Relaxed structures: amorphous La34Si34Al16P16 oxide

A learned potential made each cell by melting and quenching, and DFT then relaxed it at 0 K.

A cell of the glass, with its volume free (Al6La12O66P6Si12), relaxed in r2SCAN+rVV10:
102
Lattice="11.2525 0 0 0 11.2525 0 0 0 11.2525" pbc="T T T"
Al 0.522 0.742 0.052
La 4.57 5.916 0.223
O 6.94 0.659 0.457
O 1.068 2.161 0.879
O 7.194 3.189 0.948
Si 5.911 9.289 0.858
O 0.43 5.188 1.033
O 7.451 8.992 0.962
O 4.901 8.041 1.059
O 2.819 4.077 1.213
La 2.732 9.137 1.159
O 11.067 10.855 1.152
O 2.676 6.675 1.281
Si 7.145 1.717 1.622
O 3.433 0.937 1.748
Si 1.87 5.361 1.758
Al 2.462 2.411 1.891
O 5.865 5.405 2.014
O 5.262 10.313 2.07
Si 4.704 0.516 2.619
O 8.411 1.383 2.575
O 5.82 1.731 2.579
O 9.514 7.722 2.697
O 9.538 3.676 2.824
Al 10.865 10.917 2.872
O 9.293 10.158 3.107
O 1.601 5.389 3.329
O 10.88 1.361 3.535
Si 9.399 2.278 3.524
P 5.504 5.258 3.476
La 10.486 5.584 3.457
O 3.055 8.769 3.535
O 2.166 2.324 3.607
P 8.916 8.76 3.619
O 0.899 9.963 3.591
O 4.214 4.417 3.656
O 7.457 8.556 3.977
O 4.485 0.37 4.201
O 5.215 6.607 4.168
O 6.579 4.532 4.317
P 1.805 9.001 4.441
Si 0.873 2.198 4.543
O 1.133 7.683 4.725
La 5.218 9.353 4.733
O 0.207 3.636 4.814
O 9.687 8.634 5.016
O 9.02 2.201 5.1
La 4.943 2.619 5.092
La 2.833 5.815 5.259
O 9.352 5.506 5.534
O 2.335 9.691 5.699
O 0.971 1.344 5.885
La 7.239 6.487 5.851
O 8.469 10.635 5.922
Al 8.456 1.086 6.323
O 3.29 3.719 6.283
O 6.76 1.47 6.367
O 5.49 7.896 6.417
P 9.203 9.356 6.395
La 10.333 3.985 6.787
O 5.303 10.553 6.773
O 1.139 5.211 7.145
O 8.289 8.377 7.056
O 10.464 9.752 7.087
Si 5.742 0.706 7.422
O 5.964 4.832 7.403
La 1.203 10.873 7.414
O 4.573 1.853 7.481
O 3.215 6.768 7.573
O 9.405 1.524 7.758
Al 3.287 3 7.884
Si 2.196 5.738 8.233
La 4.645 8.714 8.316
O 7.987 5.62 8.507
O 1.179 8.735 8.641
O 3.319 10.734 8.582
P 6.46 5.283 8.736
O 6.528 0.493 8.8
O 2.256 1.875 8.863
O 2.917 4.428 8.984
O 10.366 4.777 9.107
Si 9.406 1.23 9.385
O 5.759 6.481 9.362
O 1.412 6.396 9.579
Si 3.054 0.644 9.674
Si 9.246 5.788 9.675
O 6.41 4.148 9.85
P 1.549 7.962 9.856
O 9.162 10.983 9.86
O 10.914 1.592 9.981
O 8.469 2.452 9.992
O 9.532 7.293 9.97
O 3.062 8.108 10.214
Al 5.872 0.352 10.381
O 4.36 1.237 10.39
La 0.818 3.835 10.47
O 5.432 9.913 10.665
O 1.955 11.199 10.684
Si 7.738 3.634 10.775
O 8.594 4.987 10.959
O 0.783 8.353 11.121
La 9.487 9.168 11.25

A cell of the glass, with its volume free (Al5La12O62P5Si12), relaxed in r2SCAN+rVV10:
96
Lattice="10.9167 0 0 0 10.9167 0 0 0 10.9167" pbc="T T T"
O 7.132 5.877 0.042
P 2.083 5.324 0.541
O 2.572 1.467 0.619
O 10.334 9.569 0.631
O 7.188 2.691 0.698
Si 8.493 6.498 0.658
Al 10.259 4.108 0.794
Si 5.882 10.601 0.814
O 3.149 4.378 1.072
O 4.528 7.092 1.1
O 5.271 1.181 1.192
O 2.566 9.002 1.235
O 7.431 10.647 1.232
O 9.436 5.473 1.521
O 8.41 7.883 1.546
O 1.598 6.14 1.738
P 6.249 2.322 1.82
Si 3.948 8.413 1.815
O 5.131 9.547 1.757
Si 9.718 8.809 1.939
O 9.318 1.306 2.152
O 5.29 3.398 2.27
O 10.836 3.409 2.349
La 3.091 2.08 2.69
O 10.902 7.979 2.701
Al 7.997 0.211 2.894
La 4.298 5.528 2.929
O 0.957 1.051 3.03
O 6.896 1.666 3.028
Si 10.528 1.936 3.01
O 9.345 9.877 3.124
O 6.58 5.997 3.233
O 3.778 8.015 3.392
La 1.526 9.699 3.549
O 3.457 0.015 3.619
La 0.093 5.786 3.656
O 8.724 6.958 4.2
O 7.191 10.242 4.264
O 2.338 4.641 4.375
P 7.378 6.319 4.442
O 10.01 1.998 4.565
La 5 9.752 4.733
O 4.229 2.613 5.018
O 7.588 5.007 5.307
O 6.58 7.28 5.423
La 8.864 9.165 5.393
O 0.163 10.573 5.505
O 10.278 4.695 5.566
O 4.55 5.367 5.562
Si 2.963 5.045 5.816
O 2.805 9.075 5.779
Si 10.337 1.088 5.869
O 10.86 7.579 5.866
O 6.381 1.659 6.004
P 4.877 1.895 6.151
O 2.306 6.492 6.188
Si 8.898 4.88 6.329
O 4.166 0.555 6.445
O 8.919 0.552 6.464
Al 5.574 6.34 6.621
Si 2.877 7.849 6.865
O 0.366 1.776 6.977
O 8.945 6.438 7.004
Al 7.413 0.943 7.247
O 2.703 4.146 7.203
P 10.394 7.075 7.219
O 4.441 7.542 7.299
La 1.997 10.819 7.258
O 4.835 2.686 7.518
O 8.762 3.835 7.526
O 6.629 10.262 7.482
O 6.27 5.567 7.973
O 9.95 8.373 8.007
O 0.285 6.14 8.062
O 2.1 8.452 8.143
Si 3.623 3.392 8.371
La 0.113 3.657 8.474
O 7.573 1.592 8.843
O 2.58 2.231 8.907
O 6.907 8.096 9.001
Si 6.797 9.739 8.999
Al 8.697 8.186 9.272
La 7.137 3.83 9.355
O 4.381 4.257 9.454
O 8.365 9.931 9.49
O 1.887 10.666 9.567
La 5.036 6.553 9.779
O 0.326 1.761 10.035
O 5.722 10.241 10.135
Si 1.865 1.272 10.157
O 9.392 3.543 10.307
O 2.518 6.277 10.326
O 9.424 7.013 10.293
La 1.182 8.42 10.381
La 9.096 0.986 10.674
O 0.871 4.527 10.861

A cell of the glass, with its volume free (Al6La12O66P6Si12), relaxed in r2SCAN+rVV10:
102
Lattice="11.2584 0 0 0 11.2584 0 0 0 11.2584" pbc="T T T"
O 8.884 2.129 0.054
La 5.31 10.829 0.211
O 0.614 1.555 0.34
Si 2.079 9.437 0.301
O 0.482 9.753 0.33
Si 6.512 7.252 0.406
Al 11.007 0.092 0.516
O 4.711 2.3 0.624
O 5.248 8.251 0.604
O 0.114 4.353 0.833
P 0.131 5.85 0.788
La 3.589 6.539 1.103
O 10.058 6.544 1.138
O 7.628 0.031 1.207
O 1.148 6.476 1.731
O 7.931 3.925 1.832
O 7.202 7.061 1.888
O 2.38 9.028 1.911
O 10.186 0.359 2.041
La 10.121 2.776 1.967
Si 4.57 2.092 2.236
O 8.887 9 2.24
Al 8.743 10.76 2.501
O 4.904 0.544 2.591
O 3.067 2.452 2.706
O 1.764 11.238 2.793
Si 7.511 8.293 2.903
O 5.638 3.111 2.958
Si 7.157 3.589 3.188
O 6.324 9.297 3.175
P 1.909 9.783 3.198
O 3.569 6.203 3.359
La 10.444 7.109 3.538
Al 2.063 1.485 3.741
O 10.774 4.735 3.838
O 0.55 9.276 3.777
O 8.073 2.397 3.866
O 0.612 2.533 3.907
O 8.405 11.1 4.149
O 7.177 4.841 4.208
O 8.172 7.691 4.303
O 2.891 9.398 4.281
O 1.931 4.514 4.618
Si 2.613 6.032 4.602
P 0.497 3.893 4.686
O 1.329 7.038 4.722
La 5.065 10.633 4.695
Si 8.024 1.164 4.964
O 2.584 0.786 5.226
Al 1.148 8.644 5.487
O 6.634 0.967 5.735
Si 6.891 5.01 5.776
Al 7.345 7.987 5.84
O 9.202 1.609 6.039
O 3.329 6.321 6.045
O 10.715 8.209 6.032
O 0.083 3.695 6.095
O 5.508 4.101 6.08
O 6.449 6.517 6.14
O 6.343 9.32 6.187
O 11.239 0.225 6.315
Al 1.703 0.081 6.566
O 8.012 4.59 6.815
O 1.881 9.562 6.766
P 9.972 0.644 7.056
O 4.5 2.156 7.092
O 8.522 7.858 7.196
O 9.057 10.733 7.327
O 4.349 10.896 7.258
P 4.928 3.577 7.402
P 10.08 7.68 7.355
Si 3.405 5.954 7.602
O 10.353 6.213 7.552
O 3.587 4.316 7.682
La 6.766 10.874 7.908
O 2.208 0.944 8.038
Si 3.826 0.956 8.029
La 9.963 3.871 8.078
O 10.242 1.501 8.269
O 4.574 6.78 8.318
O 2.028 6.266 8.422
O 5.834 3.79 8.577
O 10.515 8.486 8.568
La 6.999 6.203 8.677
La 3.557 8.961 8.678
O 0.875 3.946 9.228
O 5.495 9.645 9.41
O 4.347 1.211 9.507
O 8.288 4.674 9.642
Si 1.535 5.325 9.688
O 7.109 0.721 10.063
O 0.387 6.271 10.532
La 2.407 2.35 10.607
O 7.623 7.757 10.563
O 2.725 4.963 10.731
O 2.487 8.119 10.749
O 9.581 10.868 10.748
La 9.823 8.41 10.75
La 6.859 3.477 10.954
O 2.935 10.682 11.04
Si 8.343 0.629 11.095
O 5.93 5.806 11.157

A cell of the glass, with its volume free (Al6La12O66P6Si12), relaxed in r2SCAN+rVV10:
102
Lattice="11.2021 0 0 0 11.2021 0 0 0 11.2021" pbc="T T T"
O 11.108 6.225 0.02
Si 5.639 5.193 0.716
O 4.787 3.765 0.778
O 7.031 8.305 0.763
O 2.756 9.363 0.821
Al 1.368 5.825 0.921
La 0.877 11.143 0.91
O 6.817 2.083 0.976
La 8.782 3.292 0.996
O 7.184 5.042 1.047
O 1.447 4.083 1.068
La 6.494 10.871 1.12
O 10.857 2.169 1.233
O 0.071 8.855 1.277
Si 5.456 2.561 1.719
O 4.975 6.254 1.804
O 4.657 1.165 1.861
Si 0.912 2.833 1.975
Al 6.067 7.647 2.026
O 8.678 10.243 2.046
O 2.027 1.695 2.193
O 0.977 6.758 2.342
O 9.688 7.503 2.435
P 11.199 7.951 2.502
O 5.125 9.13 2.456
O 9.313 4.946 2.924
O 10.713 0.129 3.099
O 8.295 1.188 3.225
P 9.196 11.134 3.185
O 5.496 3.17 3.259
Al 8.541 6.56 3.375
O 6.881 6.983 3.427
O 0.572 3.387 3.479
O 3.107 10.345 3.562
P 4.471 9.717 3.733
O 0.272 8.596 3.823
O 2.869 4.66 3.898
La 3.544 1.509 3.967
La 5.073 5.302 4.218
O 5.431 10.814 4.244
Si 1.436 4.326 4.49
Si 9.853 4.859 4.46
O 8.981 10.514 4.61
O 4.379 8.516 4.695
O 0.21 5.389 4.831
O 9.435 3.405 5.015
O 9.004 6.134 5.061
O 1.698 1.043 5.447
La 0.153 10.319 5.4
La 7.205 0.71 5.5
O 1.654 3.617 5.948
Al 3.273 8.13 5.978
O 3.615 6.431 6.098
O 1.581 8.5 6.219
O 4.938 1.726 6.277
Si 1.226 2.147 6.52
Si 9.605 3.117 6.62
O 5.629 4.952 6.575
O 10.805 2.018 6.688
O 9.896 8.685 6.694
O 7.324 9.925 6.752
O 8.255 2.338 7.07
La 0.007 6.694 7.106
O 9.767 4.553 7.296
Si 4.638 6.003 7.307
O 3.581 8.948 7.507
Si 8.682 9.354 7.515
O 1.288 10.571 7.704
P 4.831 1.626 7.816
O 5.637 7.153 7.873
Si 1.96 9.09 7.95
O 1.836 2.028 7.991
La 7.665 5.708 8.104
O 3.971 0.397 8.198
O 9.269 10.752 8.191
O 6.271 1.197 8.304
O 4.38 2.861 8.548
O 3.618 5.713 8.597
O 8.064 8.347 8.649
La 5.821 9.421 8.587
Al 7.584 2.363 8.74
O 1.208 7.866 8.651
Al 2.235 0.455 8.802
O 0.687 5.013 9.126
O 7.202 3.95 9.204
O 9.805 6.475 9.213
O 2.503 9.923 9.611
Si 9.023 0.027 9.748
O 8.736 1.614 9.831
La 2.482 3.41 9.924
P 10.672 5.421 9.961
Si 3.87 6.43 10.053
O 3.997 8.059 10.135
O 7.672 10.454 10.291
O 2.005 1.22 10.387
O 9.853 4.239 10.38
O 5.337 5.874 10.465
O 10.229 10.639 10.646
P 3.466 9.433 10.734
O 4.749 10.258 10.688
O 2.73 5.931 11.04
La 9.163 8.451 11.167

A cell of the glass, with its volume free (Al5La12O62P5Si12), relaxed in r2SCAN+rVV10:
96
Lattice="11.0025 0 0 0 11.0025 0 0 0 11.0025" pbc="T T T"
O 4.71 10.494 0.328
O 8.891 8.749 0.353
O 10.363 0.352 0.548
O 5.536 1.821 0.457
O 10.473 3.982 0.507
O 2.65 4.394 0.473
P 9.258 7.294 0.516
P 4.287 0.946 0.589
La 1.398 2.575 0.854
O 10.661 7.047 1.017
La 7.192 10.459 1.067
O 8.043 3.337 1.211
O 5.818 6.451 1.176
O 8.303 6.612 1.649
Si 9.528 3.51 1.717
O 3.549 1.044 1.925
O 2.051 7.74 2.055
Si 10.234 0.532 2.158
P 6.847 6.967 2.209
O 10.3 2.197 2.384
O 6.733 8.43 2.415
O 8.771 0.149 2.723
O 6.03 0.532 2.829
O 9.856 4.583 2.922
O 0.471 0 3.03
Si 2.977 8.158 3.315
O 6.632 6.042 3.428
La 0.131 6.767 3.358
O 3.496 9.691 3.4
Al 4.45 0.184 3.494
O 4.015 6.953 3.5
O 4.391 3.931 3.807
Al 4.931 5.591 3.939
O 9.599 8.182 3.939
La 7.47 1.191 4.44
O 3.469 1.398 4.434
Si 9.91 4.095 4.489
O 1.868 8.198 4.602
O 0.428 3.487 4.737
Si 4.025 2.83 4.942
O 8.596 3.294 4.907
O 7.568 9.615 4.914
La 1.536 10.66 4.974
O 9.905 5.536 5.205
O 1.786 5.784 5.233
O 5.312 10.762 5.156
Si 8.962 8.795 5.253
O 5.367 8.128 5.562
Si 1.471 4.295 5.702
O 5.227 5.677 5.695
O 10.008 9.988 5.745
Si 6.16 9.563 5.759
O 5.361 2.627 5.895
O 2.779 3.35 5.893
La 7.827 5.406 6.291
Al 1.874 7.403 6.268
P 5.005 6.958 6.546
O 8.595 7.774 6.454
O 8.47 0.916 6.736
O 0.297 0.961 6.686
Si 9.912 0.159 6.9
O 3.547 7.131 6.922
O 1.483 9.058 6.966
O 0.884 4.262 7.255
O 0.538 6.754 7.301
O 6.534 9.644 7.317
Si 5.702 2.758 7.54
O 6.979 3.749 7.704
O 6.012 6.886 7.657
O 3.088 10.833 7.786
O 9.66 5.175 7.95
P 0.158 5.473 8.02
O 6.135 1.319 8.159
La 2.115 1.928 8.222
O 4.335 3.207 8.309
Si 1.942 9.751 8.382
O 9.607 10.521 8.396
Al 7.8 0.74 8.494
La 8.197 8.482 8.762
La 4.944 9.964 9.026
O 0.94 10.721 9.19
O 0.691 5.459 9.417
O 2.688 8.706 9.369
O 8.932 1.706 9.46
O 7.264 10.5 9.674
Al 10.48 0.691 9.79
O 0.56 2.164 9.764
La 8.63 3.984 9.903
O 6.58 5.282 10.065
O 6.264 8.101 10.138
O 4.225 6.308 10.188
O 8.994 6.584 10.207
O 3.289 1.49 10.511
Si 5.771 6.62 10.477
La 4.665 3.874 10.556
La 2.086 6.788 10.851

A cell of the glass, with its volume free (Al6La12O66P6Si12), relaxed in r2SCAN+rVV10:
102
Lattice="11.1597 0 0 0 11.1597 0 0 0 11.1597" pbc="T T T"
Si 7.438 7.776 0.141
Si 2.11 10.496 0.155
O 3.756 2.327 0.277
O 5.034 4.534 0.291
O 3.282 7.305 0.483
La 5.33 0.5 1.039
O 0.713 10.48 0.954
O 0.999 2.126 1.147
P 4.341 3.485 1.137
La 1.286 5.621 1.256
Si 10.94 9.138 1.274
O 3.285 10.309 1.281
O 7.554 4.647 1.478
O 9.575 1.63 1.805
O 7.24 7.874 1.813
O 7.376 0.36 2.028
La 5.32 6.503 1.955
O 9.637 9.725 1.997
O 5.26 2.679 2.074
O 3.346 4.224 2.07
O 0.649 8.085 2.17
Si 11.053 2.191 2.255
O 10.823 3.749 2.693
Si 8.336 1.334 2.902
Al 3.259 10.063 3.039
Si 7.52 4.356 3.055
O 7.783 2.768 3.391
O 3.901 8.48 3.467
O 4.562 11.157 3.456
O 0.204 1.342 3.606
O 6.096 4.881 3.621
O 0.206 5.949 3.588
O 8.797 5.169 3.707
La 8.045 9.311 3.787
O 1.776 10.592 3.76
Si 10.34 4.749 3.936
O 3.556 6.127 3.921
Al 0.456 7.642 3.877
O 8.79 0.511 4.199
La 4.057 3.708 4.328
P 1.406 0.781 4.429
O 2.535 1.767 4.351
P 3.387 7.485 4.605
O 10.291 8.302 4.747
O 1.909 7.835 4.798
Si 4.985 0.16 5.043
O 7.082 7.744 5.326
O 6.332 10.447 5.255
O 5.31 1.738 5.363
O 10.513 4.142 5.387
O 0.822 0.48 5.809
O 4.144 7.659 5.886
O 2.438 4.115 6.072
O 3.908 10.735 6.139
Si 10.005 8.548 6.349
O 8.932 9.746 6.258
O 7.374 5.22 6.354
La 9.12 0.798 6.463
Si 7.555 6.826 6.543
Al 5.777 2.382 6.917
O 7.512 2.727 6.884
O 9.15 7.197 6.892
O 4.696 3.789 6.98
Al 10.689 4.217 7.093
La 5.624 9.118 7.121
P 3.129 3.597 7.307
O 0.032 8.728 7.399
O 10.568 2.485 7.48
O 2.85 2.13 7.588
Si 7.768 4.201 7.559
La 2.03 11.083 7.784
O 6.642 7.157 7.865
O 0.522 5.263 8.019
O 9.235 4.611 8.06
O 7.325 11.088 8.123
O 5.474 1.6 8.413
O 2.96 4.473 8.56
O 10.975 0.319 8.785
O 6.912 4.27 8.932
Si 10.761 1.914 9.003
P 6.208 0.414 9.057
O 3.8 7.73 9.124
La 5.138 5.699 9.239
La 10.422 7.134 9.173
O 5.156 10.486 9.281
O 0.904 2.756 9.513
Al 1.266 4.671 9.495
O 9.498 2.107 9.99
O 1.614 6.792 9.964
P 2.795 7.734 10.253
O 2.227 9.214 10.268
O 2.278 0.611 10.359
O 6.808 0.902 10.397
La 8.688 4.32 10.722
O 10.931 5.129 10.652
O 8.543 6.741 10.668
O 7.616 9.283 10.736
Al 2.013 2.391 10.897
O 5.998 7.064 10.926
O 10.564 8.684 10.939
O 2.194 4.222 10.952
La 9.052 10.958 10.968
